Relaxed structures from a DFT study of RuO4 adsorbed on Al-terminated RuAl(100) precovered with 14.9 Al per nm²

They can include metastable forms and reference structures, such as a clean host or a free molecule. Learned potentials proposed many of the starting structures, and made any amorphous part.

A slab (Al64O4Ru37), relaxed in rev-vdW-DF2 with the first 48 atoms held:
105
Lattice="10.7907 0 0 -4.1503 9.9606 0 0 0 27.5" pbc="T T F"
Al 0 0 6
Al 4.15 0.83 6
Al 8.3 1.66 6
Al 1.66 2.49 6
Al 5.81 3.32 6
Al -0.83 4.15 6
Al 3.32 4.98 6
Al 7.471 5.81 6
Al 0.83 6.64 6
Al 4.98 7.471 6
Al -1.66 8.3 6
Al 2.49 9.131 6
Ru 2.075 0.415 7.496
Ru 6.225 1.245 7.496
Ru -0.415 2.075 7.496
Ru 3.735 2.905 7.496
Ru 7.886 3.735 7.496
Ru 1.245 4.565 7.496
Ru 5.395 5.395 7.496
Ru -1.245 6.225 7.496
Ru 2.905 7.056 7.496
Ru 7.055 7.886 7.496
Ru 0.415 8.716 7.496
Ru 4.565 9.546 7.496
Al 0 0 8.993
Al 4.15 0.83 8.993
Al 8.3 1.66 8.993
Al 1.66 2.49 8.993
Al 5.81 3.32 8.993
Al -0.83 4.15 8.993
Al 3.32 4.98 8.993
Al 7.471 5.81 8.993
Al 0.83 6.64 8.993
Al 4.98 7.471 8.993
Al -1.66 8.3 8.993
Al 2.49 9.131 8.993
Ru 2.075 0.415 10.489
Ru 6.225 1.245 10.489
Ru -0.415 2.075 10.489
Ru 3.735 2.905 10.489
Ru 7.886 3.735 10.489
Ru 1.245 4.565 10.489
Ru 5.395 5.395 10.489
Ru -1.245 6.225 10.489
Ru 2.905 7.056 10.489
Ru 7.055 7.886 10.489
Ru 0.415 8.716 10.489
Ru 4.565 9.546 10.489
Al 0.859 6.586 11.934
Al -1.715 8.31 11.938
Al 4.138 0.888 11.963
Al 8.309 1.606 11.96
Al 1.675 2.53 12.016
Al 5.749 3.317 11.981
Al -0.77 4.142 11.958
Al 3.324 4.947 12.017
Al 7.436 5.852 11.954
Al 4.999 7.479 12.003
Al 2.546 9.146 11.952
Al 6.614 9.943 12.004
Ru 7.898 3.715 13.33
Ru 0.416 8.702 13.317
Ru -1.218 6.239 13.391
Ru 2.06 0.422 13.463
Ru 6.209 1.235 13.517
Ru -0.424 2.095 13.525
Ru 2.879 7.052 13.481
Ru 5.418 5.385 13.6
Ru 3.738 2.894 13.73
Ru 1.236 4.585 13.707
Ru 7.097 7.888 13.674
Ru 4.55 9.571 13.66
Al 7.623 5.668 14.737
Al 4.13 0.676 14.788
Al 8.283 1.789 14.826
Al -0.946 4.19 14.828
Al 0.754 6.749 14.808
Al 4.907 7.471 14.823
Al -1.504 8.335 14.791
Al 2.342 9.095 14.784
Al 0.038 0.075 14.92
Al 1.594 2.398 14.944
Al 5.968 3.298 14.854
Al 3.349 5.064 14.911
Al 7.199 7.711 16.273
Al 3.862 2.785 16.469
Al 5.662 5.435 16.47
Al 4.326 9.644 16.499
Al 1.213 4.637 16.561
Al 6.201 1.138 16.652
Al 2.763 7.238 16.758
Al -0.855 2.507 17.036
Al -0.808 9.948 17.242
Al 8.267 4.799 17.321
Al -0.228 6.834 17.349
Al 0.042 0.028 17.808
Al 1.706 2.354 17.962
Al 6.052 3.35 18.13
Al 5.097 7.501 18.097
O -0.247 8.454 18.105
Al 3.584 4.929 18.2
O -1.694 6.161 18.156
Ru -2.327 8.213 18.23
O 1.828 0.478 18.304
O 6.39 8.511 18.869

A slab (Al64O4Ru37), relaxed in rev-vdW-DF2 with the first 48 atoms held:
105
Lattice="10.7907 0 0 -4.1503 9.9606 0 0 0 27.5" pbc="T T F"
Al 0 0 6
Al 4.15 0.83 6
Al 8.3 1.66 6
Al 1.66 2.49 6
Al 5.81 3.32 6
Al -0.83 4.15 6
Al 3.32 4.98 6
Al 7.471 5.81 6
Al 0.83 6.64 6
Al 4.98 7.471 6
Al -1.66 8.3 6
Al 2.49 9.131 6
Ru 2.075 0.415 7.496
Ru 6.225 1.245 7.496
Ru -0.415 2.075 7.496
Ru 3.735 2.905 7.496
Ru 7.886 3.735 7.496
Ru 1.245 4.565 7.496
Ru 5.395 5.395 7.496
Ru -1.245 6.225 7.496
Ru 2.905 7.056 7.496
Ru 7.055 7.886 7.496
Ru 0.415 8.716 7.496
Ru 4.565 9.546 7.496
Al 0 0 8.993
Al 4.15 0.83 8.993
Al 8.3 1.66 8.993
Al 1.66 2.49 8.993
Al 5.81 3.32 8.993
Al -0.83 4.15 8.993
Al 3.32 4.98 8.993
Al 7.471 5.81 8.993
Al 0.83 6.64 8.993
Al 4.98 7.471 8.993
Al -1.66 8.3 8.993
Al 2.49 9.131 8.993
Ru 2.075 0.415 10.489
Ru 6.225 1.245 10.489
Ru -0.415 2.075 10.489
Ru 3.735 2.905 10.489
Ru 7.886 3.735 10.489
Ru 1.245 4.565 10.489
Ru 5.395 5.395 10.489
Ru -1.245 6.225 10.489
Ru 2.905 7.056 10.489
Ru 7.055 7.886 10.489
Ru 0.415 8.716 10.489
Ru 4.565 9.546 10.489
Al -0.862 4.127 11.948
Al 0.843 6.649 11.934
Al 2.505 9.088 11.935
Al 0.033 0.008 12.004
Al 4.097 0.836 11.961
Al 8.342 1.693 11.954
Al 1.661 2.445 11.99
Al 5.799 3.374 11.983
Al 3.362 4.989 11.987
Al 7.435 5.814 11.995
Al 4.992 7.441 12.001
Al -1.692 8.322 11.978
Ru 6.238 1.221 13.34
Ru 1.214 4.566 13.382
Ru 0.426 8.7 13.418
Ru 4.558 9.572 13.438
Ru 7.897 3.743 13.533
Ru -1.259 6.242 13.466
Ru -0.42 2.064 13.642
Ru 3.746 2.883 13.57
Ru 2.903 7.083 13.576
Ru 7.055 7.883 13.579
Ru 2.084 0.402 13.652
Ru 5.389 5.401 13.741
Al 4.29 0.735 14.805
Al 8.195 1.609 14.839
Al 5.908 3.148 14.809
Al -0.782 4.223 14.769
Al 3.097 4.955 14.797
Al 0.776 6.646 14.767
Al 2.471 9.223 14.845
Al 1.664 2.56 14.862
Al 7.567 5.809 14.919
Al 4.959 7.646 14.889
Al -1.595 8.271 14.856
Al 6.582 9.936 14.932
Al 5.151 5.329 16.224
Al -0.487 2.219 16.515
Al 3.873 2.833 16.454
Al 2.693 7.2 16.634
Al 2.427 0.427 16.722
Al 8.153 3.611 16.77
O 8.062 5.448 16.796
Al -1.179 6.54 16.914
Al 0.951 4.964 16.973
Al -3.425 8.306 17.056
Al 4.099 9.847 17.152
Al 0.979 9.329 17.279
Al 6.184 1.862 17.546
Al 1.79 2.702 18.119
O 7.018 3.338 18.133
Ru 6.378 5.415 18.142
Al 3.513 4.848 18.262
Al 4.709 7.431 18.397
O 6.501 7.448 18.374
Al 0.128 0.564 18.503
O 4.53 5.872 19.319

A slab (Al64O4Ru37), relaxed in rev-vdW-DF2 with the first 48 atoms held:
105
Lattice="10.7907 0 0 -4.1503 9.9606 0 0 0 27.5" pbc="T T F"
Al 0 0 6
Al 4.15 0.83 6
Al 8.3 1.66 6
Al 1.66 2.49 6
Al 5.81 3.32 6
Al -0.83 4.15 6
Al 3.32 4.98 6
Al 7.471 5.81 6
Al 0.83 6.64 6
Al 4.98 7.471 6
Al -1.66 8.3 6
Al 2.49 9.131 6
Ru 2.075 0.415 7.496
Ru 6.225 1.245 7.496
Ru -0.415 2.075 7.496
Ru 3.735 2.905 7.496
Ru 7.886 3.735 7.496
Ru 1.245 4.565 7.496
Ru 5.395 5.395 7.496
Ru -1.245 6.225 7.496
Ru 2.905 7.056 7.496
Ru 7.055 7.886 7.496
Ru 0.415 8.716 7.496
Ru 4.565 9.546 7.496
Al 0 0 8.993
Al 4.15 0.83 8.993
Al 8.3 1.66 8.993
Al 1.66 2.49 8.993
Al 5.81 3.32 8.993
Al -0.83 4.15 8.993
Al 3.32 4.98 8.993
Al 7.471 5.81 8.993
Al 0.83 6.64 8.993
Al 4.98 7.471 8.993
Al -1.66 8.3 8.993
Al 2.49 9.131 8.993
Ru 2.075 0.415 10.489
Ru 6.225 1.245 10.489
Ru -0.415 2.075 10.489
Ru 3.735 2.905 10.489
Ru 7.886 3.735 10.489
Ru 1.245 4.565 10.489
Ru 5.395 5.395 10.489
Ru -1.245 6.225 10.489
Ru 2.905 7.056 10.489
Ru 7.055 7.886 10.489
Ru 0.415 8.716 10.489
Ru 4.565 9.546 10.489
Al -0.769 4.144 11.935
Al 7.44 5.857 11.937
Al 4.129 0.888 11.981
Al 8.308 1.603 11.952
Al 1.692 2.499 12.018
Al 5.752 3.309 11.963
Al 3.289 4.951 12.016
Al 0.861 6.588 11.958
Al 4.986 7.502 12.004
Al -1.711 8.316 11.954
Al 2.544 9.144 11.96
Al 6.64 9.94 12.003
Ru 7.898 3.74 13.317
Ru 0.439 8.712 13.329
Ru -1.247 6.195 13.391
Ru 6.228 1.265 13.516
Ru -0.422 2.101 13.482
Ru 5.383 5.407 13.464
Ru 2.883 7.057 13.525
Ru 2.093 0.398 13.601
Ru 3.747 2.907 13.73
Ru 1.223 4.566 13.709
Ru 7.07 7.846 13.674
Ru 4.536 9.55 13.66
Al -1.47 8.215 14.736
Al -0.028 0.068 14.822
Al 8.276 1.811 14.784
Al 5.945 3.398 14.788
Al -0.961 4.179 14.808
Al 7.498 5.653 14.791
Al 0.748 6.733 14.829
Al 2.364 9.098 14.825
Al 4.232 0.693 14.853
Al 1.594 2.431 14.913
Al 3.38 5.076 14.944
Al 4.926 7.407 14.919
Al 7.271 7.821 16.272
Al 2.142 0.153 16.469
Al 3.896 2.833 16.471
Al 4.383 9.728 16.495
Al 1.164 4.567 16.562
Al 6.316 1.309 16.654
Al -0.642 2.137 16.757
Al 2.336 7.303 17.038
Al 6.277 4.392 17.242
Al -0.421 7.954 17.32
Al -1.416 5.054 17.35
Al 4.969 7.426 17.81
Al 3.464 4.996 17.953
Al 4.217 0.595 18.131
O 7.871 4.451 18.105
Al 6.659 9.844 18.095
Al 1.806 2.263 18.197
Ru 7.293 6.463 18.23
O -1.361 6.668 18.156
O 5.24 5.604 18.304
O 6.221 8.263 18.871

A slab (Al64O4Ru37), relaxed in rev-vdW-DF2 with the first 48 atoms held:
105
Lattice="10.7907 0 0 -4.1503 9.9606 0 0 0 27.5" pbc="T T F"
Al 0 0 6
Al 4.15 0.83 6
Al 8.3 1.66 6
Al 1.66 2.49 6
Al 5.81 3.32 6
Al -0.83 4.15 6
Al 3.32 4.98 6
Al 7.471 5.81 6
Al 0.83 6.64 6
Al 4.98 7.471 6
Al -1.66 8.3 6
Al 2.49 9.131 6
Ru 2.075 0.415 7.496
Ru 6.225 1.245 7.496
Ru -0.415 2.075 7.496
Ru 3.735 2.905 7.496
Ru 7.886 3.735 7.496
Ru 1.245 4.565 7.496
Ru 5.395 5.395 7.496
Ru -1.245 6.225 7.496
Ru 2.905 7.056 7.496
Ru 7.055 7.886 7.496
Ru 0.415 8.716 7.496
Ru 4.565 9.546 7.496
Al 0 0 8.993
Al 4.15 0.83 8.993
Al 8.3 1.66 8.993
Al 1.66 2.49 8.993
Al 5.81 3.32 8.993
Al -0.83 4.15 8.993
Al 3.32 4.98 8.993
Al 7.471 5.81 8.993
Al 0.83 6.64 8.993
Al 4.98 7.471 8.993
Al -1.66 8.3 8.993
Al 2.49 9.131 8.993
Ru 2.075 0.415 10.489
Ru 6.225 1.245 10.489
Ru -0.415 2.075 10.489
Ru 3.735 2.905 10.489
Ru 7.886 3.735 10.489
Ru 1.245 4.565 10.489
Ru 5.395 5.395 10.489
Ru -1.245 6.225 10.489
Ru 2.905 7.056 10.489
Ru 7.055 7.886 10.489
Ru 0.415 8.716 10.489
Ru 4.565 9.546 10.489
Al 4.11 0.829 11.932
Al 5.779 3.342 11.922
Al 7.436 5.856 11.943
Al -1.693 8.328 11.948
Al 10.784 0 12.024
Al 8.349 1.624 11.96
Al 1.633 2.491 12.011
Al -0.782 4.122 11.964
Al 3.295 5.007 12.012
Al 0.886 6.613 11.982
Al 4.976 7.488 12.032
Al 2.544 9.085 11.982
Ru 6.205 1.256 13.362
Ru 3.761 2.885 13.436
Ru 7.837 3.751 13.354
Ru -1.248 6.228 13.371
Ru 0.427 8.724 13.392
Ru 5.419 5.37 13.509
Ru 2.114 0.393 13.618
Ru -0.432 2.099 13.622
Ru 7.09 7.874 13.649
Ru 1.228 4.578 13.689
Ru 2.899 7.039 13.715
Ru 4.543 9.568 13.661
Al 4.274 0.845 14.824
Al 8.146 1.795 14.757
Al -1 4.23 14.773
Al 7.527 5.716 14.828
Al -1.534 8.221 14.778
Al 0.024 0.032 14.887
Al 1.75 2.459 14.876
Al 5.82 3.272 14.912
Al 3.447 4.818 14.878
Al 0.675 6.745 14.869
Al 5.033 7.427 14.914
Al 2.354 9.212 14.861
Al 1.11 4.542 16.395
Al 2.889 6.871 16.351
Al 2.31 0.299 16.514
Al -0.594 2.257 16.521
Al 7.19 7.825 16.534
Al 4.435 9.84 16.454
Al 6.076 5.314 17.166
Al 7.207 2.408 17.327
Al -1.95 4.688 17.326
Al 4.519 1.851 17.403
Al -0.985 7.624 17.353
Al 3.653 4.372 17.576
Al 1.891 9.217 17.584
Al 1.669 2.365 18.045
Ru 1.129 6.398 18.014
Al 0.004 0.048 18.097
O -0.994 5.988 18.125
O 2.981 7.612 18.116
Al 4.907 7.695 18.074
O 1.878 4.264 18.176
O 0.431 8.341 18.193

A slab (Al64O4Ru37), relaxed in rev-vdW-DF2 with the first 48 atoms held:
105
Lattice="10.7907 0 0 -4.1503 9.9606 0 0 0 27.5" pbc="T T F"
Al 0 0 6
Al 4.15 0.83 6
Al 8.3 1.66 6
Al 1.66 2.49 6
Al 5.81 3.32 6
Al -0.83 4.15 6
Al 3.32 4.98 6
Al 7.471 5.81 6
Al 0.83 6.64 6
Al 4.98 7.471 6
Al -1.66 8.3 6
Al 2.49 9.131 6
Ru 2.075 0.415 7.496
Ru 6.225 1.245 7.496
Ru -0.415 2.075 7.496
Ru 3.735 2.905 7.496
Ru 7.886 3.735 7.496
Ru 1.245 4.565 7.496
Ru 5.395 5.395 7.496
Ru -1.245 6.225 7.496
Ru 2.905 7.056 7.496
Ru 7.055 7.886 7.496
Ru 0.415 8.716 7.496
Ru 4.565 9.546 7.496
Al 0 0 8.993
Al 4.15 0.83 8.993
Al 8.3 1.66 8.993
Al 1.66 2.49 8.993
Al 5.81 3.32 8.993
Al -0.83 4.15 8.993
Al 3.32 4.98 8.993
Al 7.471 5.81 8.993
Al 0.83 6.64 8.993
Al 4.98 7.471 8.993
Al -1.66 8.3 8.993
Al 2.49 9.131 8.993
Ru 2.075 0.415 10.489
Ru 6.225 1.245 10.489
Ru -0.415 2.075 10.489
Ru 3.735 2.905 10.489
Ru 7.886 3.735 10.489
Ru 1.245 4.565 10.489
Ru 5.395 5.395 10.489
Ru -1.245 6.225 10.489
Ru 2.905 7.056 10.489
Ru 7.055 7.886 10.489
Ru 0.415 8.716 10.489
Ru 4.565 9.546 10.489
Al 5.771 3.316 11.939
Al 7.437 5.873 11.943
Al 4.126 0.863 11.955
Al 8.335 1.627 11.965
Al 1.67 2.495 12.02
Al -0.763 4.134 11.958
Al 3.303 4.962 12.011
Al 0.859 6.588 11.959
Al 4.977 7.501 12.004
Al -1.719 8.321 11.952
Al 2.537 9.114 11.963
Al 6.635 9.959 12.02
Ru 7.887 3.791 13.339
Ru 6.219 1.248 13.437
Ru 5.421 5.399 13.439
Ru -1.29 6.22 13.39
Ru 0.404 8.691 13.354
Ru 2.115 0.399 13.565
Ru -0.433 2.128 13.64
Ru 2.887 7.04 13.575
Ru 4.552 9.543 13.646
Ru 3.779 2.88 13.669
Ru 1.269 4.561 13.673
Ru 7.057 7.874 13.689
Al 8.194 1.791 14.736
Al 0.056 0.083 14.835
Al 4.25 0.677 14.822
Al 5.942 3.376 14.757
Al -0.978 4.293 14.811
Al 0.72 6.712 14.772
Al -1.544 8.198 14.807
Al 2.358 9.136 14.786
Al 1.69 2.452 14.908
Al 3.47 5.006 14.916
Al 4.963 7.358 14.882
Al 7.448 5.71 15.022
Al 1.221 4.753 16.423
Al 7.1 8.136 16.434
Al 4.429 9.644 16.427
Al -0.575 2.233 16.464
Al 3.97 2.755 16.528
Al 2.852 7.237 16.649
Al 2.449 0.403 16.712
O -1.862 7.813 16.739
Al 6.536 1.517 16.811
Al 6.05 4.346 17.316
Al -0.267 7 17.347
Al 0.96 9.401 17.355
Ru 7.799 6.077 17.502
Al -1.612 4.093 17.799
Al 5.374 6.946 17.872
Al 0.155 0.325 18.032
Al 1.699 2.655 18.05
Al 3.426 4.947 18
O 6.273 8.556 18.208
O -1.049 5.731 18.342
O 7.474 4.157 18.406

A slab (Al64Ru36), relaxed in rev-vdW-DF2 with the first 48 atoms held:
100
Lattice="10.7907 0 0 -4.1503 9.9606 0 0 0 27.5" pbc="T T F"
Al 0 0 6
Al 4.15 0.83 6
Al 8.3 1.66 6
Al 1.66 2.49 6
Al 5.81 3.32 6
Al -0.83 4.15 6
Al 3.32 4.98 6
Al 7.471 5.81 6
Al 0.83 6.64 6
Al 4.98 7.471 6
Al -1.66 8.3 6
Al 2.49 9.131 6
Ru 2.075 0.415 7.496
Ru 6.225 1.245 7.496
Ru -0.415 2.075 7.496
Ru 3.735 2.905 7.496
Ru 7.886 3.735 7.496
Ru 1.245 4.565 7.496
Ru 5.395 5.395 7.496
Ru -1.245 6.225 7.496
Ru 2.905 7.056 7.496
Ru 7.055 7.886 7.496
Ru 0.415 8.716 7.496
Ru 4.565 9.546 7.496
Al 0 0 8.993
Al 4.15 0.83 8.993
Al 8.3 1.66 8.993
Al 1.66 2.49 8.993
Al 5.81 3.32 8.993
Al -0.83 4.15 8.993
Al 3.32 4.98 8.993
Al 7.471 5.81 8.993
Al 0.83 6.64 8.993
Al 4.98 7.471 8.993
Al -1.66 8.3 8.993
Al 2.49 9.131 8.993
Ru 2.075 0.415 10.489
Ru 6.225 1.245 10.489
Ru -0.415 2.075 10.489
Ru 3.735 2.905 10.489
Ru 7.886 3.735 10.489
Ru 1.245 4.565 10.489
Ru 5.395 5.395 10.489
Ru -1.245 6.225 10.489
Ru 2.905 7.056 10.489
Ru 7.055 7.886 10.489
Ru 0.415 8.716 10.489
Ru 4.565 9.546 10.489
Al 0 0 11.992
Al 4.124 0.848 11.955
Al 8.327 1.642 11.956
Al 1.66 2.49 11.992
Al 5.784 3.337 11.956
Al -0.804 4.132 11.956
Al 3.32 4.98 11.992
Al 7.444 5.828 11.956
Al 0.857 6.623 11.955
Al 4.98 7.47 11.992
Al -1.687 8.318 11.956
Al 2.516 9.113 11.955
Ru 6.225 1.244 13.435
Ru 7.886 3.735 13.435
Ru -1.245 6.225 13.435
Ru 0.415 8.715 13.434
Ru 2.069 0.419 13.565
Ru -0.409 2.07 13.565
Ru 3.728 2.909 13.564
Ru 1.251 4.561 13.564
Ru 5.389 5.399 13.565
Ru 2.911 7.051 13.565
Ru 7.049 7.889 13.565
Ru 4.572 9.54 13.564
Al 4.205 0.794 14.771
Al 8.246 1.695 14.771
Al 5.864 3.283 14.771
Al -0.884 4.186 14.771
Al 7.525 5.774 14.771
Al 0.776 6.676 14.771
Al -1.606 8.264 14.771
Al 2.436 9.167 14.771
Al 0 0 14.915
Al 1.66 2.49 14.915
Al 3.32 4.98 14.915
Al 4.98 7.47 14.915
Al 2.282 0.278 16.654
Al -0.622 2.212 16.655
Al 3.94 2.768 16.656
Al 1.039 4.702 16.655
Al 5.601 5.256 16.654
Al 2.699 7.193 16.654
Al 7.259 7.748 16.655
Al 4.36 9.681 16.657
Al 6.225 1.244 16.78
Al 7.884 3.734 16.776
Al -1.246 6.225 16.78
Al 0.415 8.715 16.777
Al 0.002 0.001 18.131
Al 1.658 2.49 18.129
Al 3.319 4.982 18.129
Al 4.979 7.466 18.131
